Relaxed structures from a DFT study of an O vacancy near the interface of amorphous Al2O3 on amorphous InGa3Zn2O8

They can include metastable forms and reference structures, such as a clean host or a free molecule. Learned potentials proposed many of the starting structures, and made any amorphous part.

A periodic cell (Al52Ga30In10O157Zn20), relaxed in r2SCAN:
269
Lattice="11 0 0 0 11 0 0 0 25.3497" pbc="T T T"
Ga 8.368 3.91 0.224
O 7.863 9.39 0.203
O 0.358 9.929 0.24
Zn 7.374 0.305 0.547
In 2.539 3.908 0.462
Zn 3.675 0.7 0.712
O 5.644 7.178 0.706
Ga 9.631 9.135 0.845
O 9.006 5.532 0.896
Ga 5.572 5.223 0.996
Ga 3.502 7.347 1.003
O 5.869 3.206 1.236
O 3.723 5.474 1.155
In 0.033 6.201 1.21
O 1.57 7.738 1.175
O 9.041 2.865 1.579
O 0.463 1.03 1.689
O 3.093 2.305 1.717
Zn 10.968 2.904 1.658
O 3.403 10.093 1.733
Zn 1.549 9.701 1.836
O 9.068 10.528 2.091
O 6.351 0.416 2.204
O 9.936 7.833 2.22
O 0.928 4.472 2.252
Zn 8.353 6.41 2.533
Ga 6.137 2.153 2.693
O 6.064 5.506 2.829
O 4.003 7.794 2.804
Ga 10.391 0.373 3.029
O 7.331 7.96 3.055
Zn 8.849 3.545 3.368
Ga 5.699 7.284 3.396
In 7.384 9.991 3.365
Ga 2.929 2.03 3.499
Ga 3.939 9.842 3.468
O 0.5 9.867 3.546
O 9.259 5.295 3.829
O 1.023 6.774 3.835
Ga 10.783 8.143 3.835
O 4.737 2.588 3.952
Zn 4.872 4.624 4.028
Ga 1.279 4.861 4.03
O 2.978 0.351 4.145
O 10.025 1.807 4.115
O 7.359 2.48 4.054
Zn 2.86 7.161 4.367
O 5.541 9.712 4.35
O 1.768 2.938 4.58
O 3.123 5.218 4.713
O 8.623 10.578 4.96
O 3.096 8.921 5.085
Zn 1.716 10.32 5.116
O 5.263 7.197 5.23
Ga 8.384 1.404 5.256
Zn 9.844 5.983 5.481
O 9.976 7.994 5.454
Ga 5.563 2.505 5.68
Zn 10.89 2.765 5.695
O 0.428 4.708 5.73
O 5.953 4.337 5.768
Ga 4.86 8.897 6.011
O 6.702 1.175 6.237
In 2.397 3.944 6.497
Zn 4.837 5.902 6.514
O 9.22 2.367 6.574
In 8.872 9.327 6.638
O 0.592 10.281 6.633
O 4.053 2.57 6.802
O 4.598 10.514 6.996
O 6.832 9.024 7.13
O 8.96 5.943 7.17
In 7.515 4.534 7.344
O 1.057 2.523 7.477
O 1.121 6.974 7.636
Ga 6.384 10.831 7.579
Zn 1.43 0.628 7.681
O 3.389 5.295 7.743
Ga 0.737 8.745 7.684
O 4.226 8.047 7.791
O 6.057 5.804 8.177
Zn 10.526 6.099 8.171
O 8.439 10.995 8.192
In 8.059 2.173 8.437
O 9.985 8.779 8.39
Ga 4.344 1.913 8.477
Ga 3.824 9.828 8.584
O 6.012 1.242 8.834
O 3.043 0.687 8.856
Zn 2.668 7.067 8.885
O 2.03 9.327 8.862
In 6.046 7.834 8.956
Ga 4.647 5.012 9.084
Ga 0.323 2.7 9.198
O 0.156 0.755 9.545
O 9.622 3.099 9.598
O 5.432 9.775 9.62
O 4.333 3.323 9.734
Ga 9.448 10.923 9.82
O 1.5 3.973 9.892
Ga 9.404 7.968 9.971
O 10.149 6.308 10.077
O 4.476 6.514 10.13
O 7.671 7.517 10.147
Zn 1.777 10.922 10.286
Zn 6.229 0.292 10.627
O 8.137 1 10.637
O 1.888 6.973 10.764
Ga 2.898 3.324 10.947
O 9.813 9.49 11.014
In 0.569 5.411 11.265
O 2.89 9.797 11.323
O 2.307 1.675 11.478
In 9.125 2.625 11.676
Zn 7.739 6.278 11.692
Ga 4.304 6.397 11.956
Ga 2.086 8.329 11.996
O 5.227 1.057 12.109
O 10.925 3.581 12.14
O 8.134 4.474 12.146
O 3.462 4.653 12.118
Zn 3.598 0.155 12.505
O 6.006 6.875 12.461
O 10.235 1.035 12.814
Ga 1.008 1.476 12.832
Ga 9.796 9.121 12.895
O 8.469 7.823 12.973
O 3.404 7.541 13.091
O 0.557 8.369 13.102
Ga 6.15 1.862 13.446
O 0.601 5.681 13.364
O 1.93 0.013 13.534
O 7.996 2.115 13.631
Ga 6.717 8.223 13.57
O 5.959 3.677 13.703
Zn 4.081 4.089 13.822
Al 7.801 4.102 13.846
O 6.547 10.025 13.797
Al 0.141 4.072 13.911
O 1.368 2.767 14.033
Al 0.679 7.088 14.361
O 9.671 10.031 14.485
Ga 9.403 0.946 14.593
O 9.498 4.022 14.618
O 7.477 5.614 14.815
Al 3.724 7.535 14.926
O 4.178 5.713 15.029
O 5.756 7.615 15.129
O 5.5 1.355 15.155
O 3.393 9.336 15.162
Al 2.018 10.476 15.183
Al 6.463 10.833 15.338
O 2.073 6.837 15.353
O 10.318 7.293 15.416
O 3.296 3.426 15.548
Al 5.858 5.79 15.642
Al 1.494 2.513 15.821
O 0.834 4.302 15.834
Al 8.752 6.503 15.765
O 8.049 0.383 15.932
O 10.543 1.914 15.875
Al 2.528 5.142 15.869
Al 9.944 9.014 16.002
O 2.317 0.963 16.068
O 8.255 8.23 16.111
O 0.685 9.668 16.066
Al 4.801 2.692 16.206
Al 9.805 3.556 16.392
O 5.822 4.13 16.505
O 5.761 9.805 16.559
Al 6.601 8.213 16.773
Al 4.097 9.385 16.811
O 8.121 2.875 16.969
O 9.016 5.184 16.953
O 4.073 7.654 17.022
O 6.716 6.368 17.201
Al 7.344 4.426 17.386
Al 8.013 1.215 17.501
O 2.638 5.3 17.612
O 4.371 1.954 17.706
O 2.927 10.221 17.692
O 1.61 2.593 17.772
Al 1.183 9.642 17.797
Al 2.741 1.048 17.943
O 10.246 9.14 18.121
O 10.389 3.487 18.192
Al 2.905 6.975 18.156
O 1.46 7.976 18.259
O 6.599 0.617 18.355
Al 1.274 4.35 18.365
O 9.436 0.848 18.487
Al 10.993 1.829 18.547
O 6.918 8.528 18.499
O 0.958 0.242 18.588
O 0.205 5.748 18.581
Al 9.545 5.072 18.936
Al 7.321 6.83 18.963
Al 10.819 7.449 18.972
O 7.591 4.77 19.106
O 9.069 6.873 19.086
Al 5.21 1.562 19.253
Al 6.448 10.051 19.42
Al 9.546 10.29 19.361
O 4.771 9.346 19.602
O 3.426 0.963 19.708
O 3.54 6.799 19.77
O 1.991 4.261 20.068
O 6.029 6.414 20.104
O 6.069 2.868 20.188
O 8.052 10.134 20.23
O 0.56 1.931 20.255
Al 1.1 0.182 20.479
Al 6.23 4.664 20.543
O 5.733 0.424 20.619
Al 4.991 7.834 20.606
O 2.188 9.751 20.586
O 9.893 4.729 20.658
O 0.253 7.501 20.696
Al 3.877 10.478 20.676
Al 3.046 5.504 20.834
O 10.543 10.362 20.781
Al 1.433 3.039 21.242
O 4.462 4.595 21.4
Al 0.15 5.826 21.544
Al 1.821 8.17 21.523
O 6.36 8.611 21.524
Al 6.69 1.705 21.56
O 8.371 2.373 21.928
O 1.901 6.275 21.927
O 3.694 8.217 21.865
Al 7.696 9.616 21.896
O 7.286 4.89 22.033
Al 8.959 4.226 22.086
O 1.12 0.438 22.28
O 2.797 2.467 22.263
O 0.545 4.015 22.37
O 4.005 10.929 22.498
Al 10.725 10.214 22.596
Al 4.24 3.398 22.688
O 9.194 9.085 22.725
O 7.118 0.133 22.769
O 9.875 5.977 22.81
O 5.723 2.46 22.867
Al 2.598 0.845 23.044
O 0.933 8.864 23.018
Al 6.66 5.778 23.438
O 5.086 6.393 23.402
Al 8.798 1.739 23.543
Al 9.344 7.475 23.53
Al 4.306 7.916 23.462
Al 5.475 10.807 23.511
O 10.102 0.565 23.895
O 9.381 3.591 23.882
Al 0.146 4.017 24.045
O 7.665 7.133 24.002
O 5.485 9.139 24.116
O 4.13 3.469 24.457
O 3 8.034 24.631
O 2.248 0.594 24.712
Al 5.802 2.622 24.774
O 6.708 4.584 24.81
Al 1.178 8.406 24.754
O 5.29 0.839 24.947
O 7.617 1.981 24.852
O 10.387 7.749 24.937
O 1.019 5.219 24.959
Al 6.67 8.196 25.046
O 0.656 2.652 25.054
Al 0.533 0.79 25.208

A periodic cell (Al52Ga30In10O157Zn20, charge +2), relaxed in HSE06:
269
Lattice="11 0 0 0 11 0 0 0 25.3497" pbc="T T T"
Ga 8.393 3.838 0.157
O 7.838 9.35 0.255
O 0.324 9.884 0.274
In 2.579 3.884 0.388
Zn 7.238 0.245 0.505
Zn 3.635 0.65 0.675
O 5.643 7.174 0.729
Ga 9.604 9.085 0.893
Ga 5.586 5.226 0.969
O 8.971 5.413 1.048
Ga 3.488 7.313 1.014
O 3.728 5.439 1.143
In 10.983 6.165 1.143
O 5.843 3.171 1.215
O 1.547 7.679 1.177
O 9.097 2.752 1.49
Zn 0.035 2.877 1.588
O 0.449 0.989 1.713
O 3.046 2.297 1.686
O 3.364 10.086 1.768
Zn 1.521 9.638 1.859
O 6.317 0.356 2.211
O 9.075 10.445 2.177
O 0.774 4.504 2.316
O 9.913 7.743 2.278
Ga 6.073 2.095 2.644
Zn 8.332 6.353 2.636
O 6.019 5.488 2.828
O 3.979 7.769 2.823
Ga 10.391 0.341 3.058
Zn 8.812 3.499 3.159
O 7.324 7.906 3.174
Ga 5.664 7.262 3.414
In 7.366 9.943 3.361
Ga 2.859 2.001 3.461
Ga 3.924 9.849 3.487
O 0.472 9.813 3.577
O 4.693 2.546 3.922
Zn 4.765 4.57 3.908
Ga 10.743 8.087 3.892
O 7.324 2.437 3.979
Ga 1.266 4.881 4.035
O 1.02 6.78 3.99
O 8.909 5.12 4.092
O 2.957 0.352 4.161
O 10.004 1.73 4.246
Zn 2.877 7.16 4.431
O 5.527 9.693 4.358
O 1.744 2.944 4.558
O 3.112 5.191 4.699
O 8.533 10.589 4.997
O 3.109 8.935 5.117
Zn 1.689 10.292 5.113
Ga 8.308 1.414 5.201
O 5.24 7.172 5.277
Ga 5.519 2.447 5.623
O 10.027 8.03 5.571
Zn 10.892 2.788 5.664
O 6.015 4.27 5.653
O 0.493 4.708 5.772
In 8.025 4.754 5.879
Ga 4.853 8.903 6.014
O 6.71 1.227 6.305
O 8.873 2.792 6.457
In 2.423 3.976 6.481
Zn 10.737 6.369 6.465
Zn 5.062 5.795 6.55
In 8.874 9.349 6.638
O 0.601 10.432 6.651
O 4.074 2.63 6.79
O 4.642 10.536 7.001
O 9.013 5.844 7.247
O 6.879 8.992 7.154
O 0.966 2.566 7.426
O 1.16 7.199 7.494
Zn 1.539 0.716 7.702
O 3.462 5.317 7.726
Ga 0.752 8.918 7.729
Ga 6.392 10.789 7.672
O 4.256 8.107 7.881
O 8.471 0.062 8.1
O 6.236 5.611 8.18
In 8.11 2.126 8.331
Ga 4.42 2.027 8.474
O 10.016 9.018 8.503
Ga 3.872 9.88 8.608
Zn 2.664 7.013 8.748
O 6.151 1.488 8.806
O 3.161 0.793 8.864
In 6.107 7.761 8.893
O 2.035 9.57 8.855
Ga 0.237 2.833 9.143
Ga 4.747 5.038 9.08
Zn 8.95 5.378 9.055
O 9.459 3.408 9.328
O 5.649 9.944 9.459
O 0.124 0.942 9.557
O 4.335 3.381 9.745
Ga 9.539 10.896 9.727
O 1.481 3.983 9.871
O 7.798 7.297 9.948
Ga 9.494 8.008 9.988
O 4.583 6.536 10.115
Zn 1.874 0.086 10.297
O 10.107 6.328 10.275
O 8.272 1.119 10.493
Zn 6.323 0.437 10.614
O 1.922 7.036 10.656
Ga 2.889 3.344 10.934
O 9.758 9.539 11.035
In 0.673 5.463 11.256
O 2.966 9.827 11.277
O 2.317 1.702 11.495
In 9.13 2.601 11.758
Zn 7.784 6.336 11.784
Ga 4.349 6.426 11.932
Ga 2.131 8.361 11.939
O 5.277 1.07 12.092
O 10.89 3.621 12.059
O 8.103 4.461 12.102
O 3.455 4.692 12.083
O 6.032 6.965 12.427
Zn 3.683 0.101 12.54
O 10.264 1.048 12.844
Ga 1.049 1.437 12.871
O 8.455 7.889 12.941
Ga 9.821 9.14 12.914
O 0.575 8.361 13.03
O 3.409 7.547 13.054
O 0.631 5.675 13.331
Ga 6.151 1.878 13.465
O 1.991 10.99 13.533
O 7.997 2.11 13.603
Ga 6.715 8.276 13.594
O 5.962 3.691 13.685
Zn 4.087 4.135 13.803
Al 7.789 4.122 13.827
O 6.528 10.071 13.807
Al 0.127 4.078 13.871
O 1.352 2.786 14.004
Al 0.692 7.094 14.318
O 9.69 10.042 14.498
Ga 9.414 0.95 14.625
O 9.489 4.021 14.579
O 7.483 5.641 14.783
Al 3.726 7.539 14.917
O 4.191 5.734 15.012
O 5.77 7.634 15.127
O 3.427 9.337 15.146
O 5.492 1.378 15.152
Al 2.053 10.473 15.203
O 2.075 6.84 15.317
O 10.314 7.301 15.352
Al 6.456 10.859 15.358
O 3.291 3.452 15.52
Al 5.868 5.812 15.64
Al 1.484 2.534 15.807
O 0.819 4.311 15.806
Al 8.754 6.515 15.758
O 8.044 0.414 15.926
O 10.546 1.932 15.861
Al 2.515 5.153 15.857
O 2.312 0.987 16.044
Al 9.971 9.007 16.006
O 0.711 9.653 16.048
O 8.276 8.241 16.107
Al 4.793 2.726 16.2
Al 9.818 3.575 16.38
O 5.836 4.15 16.485
O 5.773 9.808 16.565
Al 6.628 8.227 16.778
Al 4.114 9.372 16.807
O 9.026 5.192 16.928
O 8.133 2.889 16.969
O 4.066 7.646 17.006
O 6.739 6.383 17.184
Al 7.357 4.44 17.374
Al 8.018 1.232 17.505
O 2.624 5.304 17.597
O 2.926 10.229 17.643
O 4.37 1.968 17.686
O 1.609 2.597 17.757
Al 1.191 9.637 17.783
Al 2.745 1.055 17.921
O 10.257 9.138 18.088
O 10.399 3.494 18.184
Al 2.907 6.971 18.151
O 1.467 7.976 18.256
O 6.605 0.623 18.355
Al 1.276 4.346 18.369
O 9.448 0.848 18.47
Al 0.002 1.831 18.535
O 6.921 8.529 18.504
O 0.967 0.236 18.577
O 0.212 5.742 18.601
Al 9.553 5.072 18.951
Al 7.337 6.832 18.958
Al 10.832 7.444 18.973
O 7.591 4.797 19.092
O 9.084 6.874 19.078
Al 5.211 1.555 19.225
Al 9.562 10.287 19.333
Al 6.46 10.053 19.437
O 4.776 9.366 19.597
O 3.463 0.947 19.677
O 3.558 6.793 19.759
O 6.051 2.907 20.137
O 2.007 4.25 20.061
O 6.053 6.444 20.122
O 0.573 1.918 20.24
O 8.076 10.129 20.214
Al 1.088 0.169 20.468
Al 6.234 4.696 20.535
O 5.785 0.456 20.636
Al 4.991 7.849 20.6
O 2.187 9.745 20.586
O 9.88 4.706 20.669
O 0.265 7.498 20.691
Al 3.861 10.471 20.662
Al 3.051 5.503 20.825
O 10.545 10.337 20.762
Al 1.434 3.032 21.228
O 4.469 4.6 21.405
Al 6.678 1.804 21.47
Al 0.148 5.817 21.535
Al 1.82 8.151 21.521
O 6.34 8.681 21.513
O 8.354 2.34 21.931
O 1.904 6.264 21.914
O 3.693 8.202 21.866
Al 7.734 9.595 21.869
O 7.283 4.862 22.033
Al 8.965 4.191 22.115
O 2.791 2.438 22.25
O 1.106 0.413 22.268
O 0.551 4.001 22.36
O 4.008 10.923 22.475
Al 4.239 3.364 22.648
Al 10.734 10.175 22.576
O 9.205 9.049 22.702
O 7.232 0.109 22.84
O 5.717 2.416 22.838
O 9.892 6 22.787
Al 2.582 0.814 23.029
O 0.93 8.833 23.032
Al 8.588 1.406 23.445
Al 6.669 5.756 23.437
O 5.114 6.415 23.437
Al 9.349 7.462 23.52
Al 4.298 7.919 23.468
Al 5.49 10.8 23.457
O 10.06 0.472 23.868
O 9.372 3.675 23.884
Al 0.133 3.943 24.023
O 7.678 7.107 24.012
O 5.491 9.143 24.105
O 4.142 3.442 24.415
O 2.215 0.523 24.691
Al 5.801 2.605 24.749
O 3 8.024 24.655
O 7.598 1.945 24.827
O 6.705 4.562 24.815
Al 1.17 8.389 24.766
O 5.285 0.808 24.923
O 0.648 2.575 25.022
O 1.012 5.122 24.978
O 10.361 7.713 24.965
Al 6.655 8.166 25.029
Al 0.494 0.73 25.193

A periodic cell (Al52Ga30In10O157Zn20, charge +1, net moment 1 μB), relaxed in HSE06:
269
Lattice="11 0 0 0 11 0 0 0 25.3497" pbc="T T T"
Ga 8.392 3.863 0.167
O 7.847 9.351 0.226
O 0.317 9.88 0.259
In 2.568 3.886 0.39
Zn 7.324 0.26 0.555
Zn 3.63 0.66 0.679
O 5.63 7.173 0.705
Ga 9.599 9.078 0.89
Ga 5.577 5.225 0.965
Ga 3.48 7.315 1.003
O 3.719 5.442 1.129
O 8.963 5.436 1.057
O 5.831 3.174 1.211
In 10.979 6.169 1.161
O 1.541 7.683 1.166
O 9.086 2.778 1.496
Zn 0.026 2.87 1.594
O 0.433 0.981 1.69
O 3.03 2.301 1.686
O 3.35 10.092 1.76
Zn 1.508 9.643 1.853
O 9.045 10.469 2.139
O 6.312 0.362 2.205
O 0.771 4.498 2.314
O 9.903 7.755 2.278
Ga 6.072 2.103 2.646
Zn 8.32 6.349 2.671
O 6.016 5.501 2.812
O 3.971 7.776 2.8
Ga 10.37 0.344 3.041
O 7.307 7.933 3.128
Zn 8.826 3.507 3.19
Ga 5.656 7.276 3.392
In 7.352 9.961 3.385
Ga 2.861 2.015 3.467
Ga 3.909 9.858 3.48
O 0.45 9.818 3.562
O 4.689 2.553 3.917
Zn 4.786 4.585 3.927
Ga 10.73 8.088 3.9
O 7.327 2.442 3.962
Ga 1.267 4.878 4.037
O 1.01 6.78 3.951
O 2.936 0.357 4.15
O 8.87 5.133 4.13
O 10.014 1.751 4.193
Zn 2.867 7.157 4.407
O 5.508 9.703 4.357
O 1.74 2.95 4.559
O 3.11 5.197 4.683
O 8.565 10.608 4.975
O 3.083 8.937 5.084
Zn 1.667 10.297 5.1
Ga 8.323 1.433 5.196
O 5.225 7.185 5.241
Ga 5.508 2.461 5.631
O 5.992 4.284 5.643
O 10.013 8.039 5.57
Zn 10.875 2.806 5.675
O 0.502 4.721 5.77
In 8.015 4.726 5.949
Ga 4.811 8.898 6.01
O 6.699 1.222 6.257
O 8.939 2.785 6.398
In 2.422 3.974 6.487
Zn 5.044 5.836 6.542
Zn 10.724 6.374 6.473
In 8.914 9.415 6.66
O 0.605 10.403 6.657
O 4.058 2.607 6.789
O 4.624 10.521 7
O 6.914 9.044 7.165
O 9.039 5.83 7.288
O 0.986 2.563 7.43
O 1.183 7.173 7.473
Ga 6.394 10.819 7.615
Zn 1.526 0.707 7.685
O 3.471 5.298 7.724
Ga 0.768 8.887 7.74
O 4.26 8.08 7.817
O 8.508 0.151 8.099
O 6.227 5.693 8.14
In 8.002 2.272 8.36
Ga 4.392 1.984 8.474
O 10.025 8.985 8.477
Ga 3.876 9.848 8.611
Zn 2.678 6.992 8.749
O 6.066 1.324 8.809
O 3.11 0.768 8.859
In 6.109 7.783 8.89
O 2.059 9.489 8.877
Ga 4.789 5.024 9.055
Zn 9.03 5.245 9.062
Ga 0.309 2.79 9.173
O 9.575 3.353 9.463
O 5.567 9.835 9.53
O 0.155 0.904 9.583
O 4.376 3.363 9.729
Ga 9.503 10.95 9.741
O 1.533 3.977 9.887
O 7.769 7.377 10.004
Ga 9.479 8.005 9.961
O 4.567 6.515 10.102
Zn 1.849 0.041 10.297
O 10.079 6.317 10.29
Zn 6.295 0.359 10.617
O 8.224 1.084 10.564
O 1.912 7.017 10.662
Ga 2.943 3.342 10.934
O 9.775 9.54 11.015
In 0.663 5.444 11.247
O 2.933 9.827 11.311
O 2.346 1.707 11.503
In 9.134 2.618 11.717
Zn 7.797 6.341 11.754
Ga 4.36 6.418 11.919
Ga 2.124 8.341 11.939
O 5.276 1.062 12.104
O 10.913 3.611 12.084
O 8.122 4.471 12.119
O 3.492 4.683 12.093
O 6.038 6.941 12.441
Zn 3.656 0.135 12.53
O 10.268 1.068 12.84
Ga 1.049 1.471 12.855
Ga 9.821 9.144 12.884
O 8.467 7.879 12.959
O 0.577 8.362 13.04
O 3.413 7.532 13.051
O 0.642 5.675 13.335
O 1.973 0.019 13.542
Ga 6.167 1.873 13.458
O 8.01 2.122 13.619
Ga 6.724 8.265 13.585
O 5.973 3.685 13.701
Zn 4.101 4.13 13.812
Al 7.803 4.118 13.832
O 6.542 10.06 13.811
Al 0.134 4.08 13.871
O 1.361 2.795 14.023
Al 0.696 7.093 14.319
O 9.692 10.045 14.477
Ga 9.42 0.959 14.606
O 9.505 4.037 14.595
O 7.488 5.631 14.8
Al 3.727 7.535 14.903
O 4.193 5.731 15.024
O 5.772 7.631 15.126
O 3.413 9.333 15.143
O 5.507 1.376 15.155
Al 2.042 10.479 15.194
O 2.079 6.838 15.322
O 10.322 7.301 15.36
Al 6.468 10.856 15.354
O 3.301 3.448 15.531
Al 5.871 5.81 15.642
Al 1.49 2.531 15.815
O 0.83 4.31 15.84
Al 8.763 6.513 15.756
O 8.057 0.406 15.927
O 10.551 1.932 15.869
Al 2.525 5.151 15.864
Al 9.967 9.012 15.979
O 2.316 0.981 16.056
O 8.279 8.239 16.108
O 0.702 9.662 16.052
Al 4.804 2.72 16.199
Al 9.831 3.579 16.383
O 5.838 4.149 16.497
O 5.771 9.81 16.561
Al 6.624 8.226 16.77
Al 4.109 9.374 16.794
O 9.032 5.196 16.94
O 8.142 2.891 16.971
O 4.075 7.651 17.013
O 6.738 6.384 17.189
Al 7.363 4.441 17.373
Al 8.029 1.232 17.498
O 2.633 5.308 17.605
O 4.377 1.963 17.687
O 2.931 10.223 17.652
O 1.616 2.593 17.767
Al 1.19 9.638 17.784
Al 2.751 1.051 17.923
O 10.263 9.138 18.104
O 10.404 3.494 18.19
Al 2.913 6.977 18.151
O 1.47 7.976 18.253
O 6.613 0.626 18.352
Al 1.273 4.35 18.358
O 9.451 0.849 18.476
Al 0.007 1.831 18.535
O 6.923 8.534 18.497
O 0.971 0.235 18.582
O 0.211 5.747 18.6
Al 9.553 5.075 18.949
Al 7.337 6.836 18.953
Al 10.831 7.45 18.97
O 7.592 4.795 19.093
O 9.082 6.876 19.086
Al 5.217 1.555 19.224
Al 9.562 10.286 19.337
Al 6.464 10.058 19.425
O 4.785 9.367 19.608
O 3.469 0.946 19.68
O 3.558 6.798 19.762
O 6.053 2.908 20.137
O 1.999 4.255 20.06
O 6.052 6.444 20.116
O 0.573 1.917 20.245
O 8.074 10.123 20.215
Al 1.088 0.17 20.471
Al 6.236 4.697 20.53
O 5.793 0.458 20.633
Al 4.995 7.849 20.606
O 2.187 9.748 20.586
O 9.88 4.705 20.668
O 0.268 7.5 20.688
Al 3.863 10.47 20.666
Al 3.049 5.503 20.821
O 10.543 10.341 20.767
Al 1.431 3.037 21.228
O 4.466 4.597 21.397
Al 6.677 1.805 21.472
Al 0.147 5.82 21.53
Al 1.821 8.153 21.52
O 6.344 8.663 21.527
O 8.352 2.342 21.936
O 1.904 6.265 21.913
O 3.692 8.21 21.865
Al 7.728 9.594 21.871
O 7.281 4.865 22.03
Al 8.964 4.2 22.118
O 2.789 2.442 22.247
O 1.109 0.411 22.27
O 0.548 4.005 22.363
O 4.013 10.929 22.475
Al 4.239 3.369 22.648
Al 10.732 10.175 22.578
O 9.202 9.051 22.701
O 7.226 0.11 22.839
O 5.717 2.423 22.839
O 9.886 6.007 22.776
Al 2.585 0.818 23.03
O 0.926 8.832 23.027
Al 8.578 1.401 23.445
Al 6.663 5.757 23.434
O 5.106 6.411 23.413
Al 9.343 7.464 23.52
Al 4.298 7.919 23.465
Al 5.489 10.806 23.475
O 10.055 0.474 23.861
O 9.365 3.693 23.889
Al 0.127 3.949 24.027
O 7.672 7.106 24.008
O 5.486 9.145 24.105
O 4.136 3.449 24.413
O 2.994 8.022 24.643
O 2.212 0.527 24.688
O 7.598 1.936 24.832
Al 5.795 2.599 24.756
O 6.703 4.565 24.812
Al 1.163 8.385 24.762
O 5.265 0.82 24.922
O 0.643 2.578 25.016
O 1.002 5.129 24.981
O 10.358 7.707 24.96
Al 6.654 8.171 25.026
Al 0.491 0.731 25.186
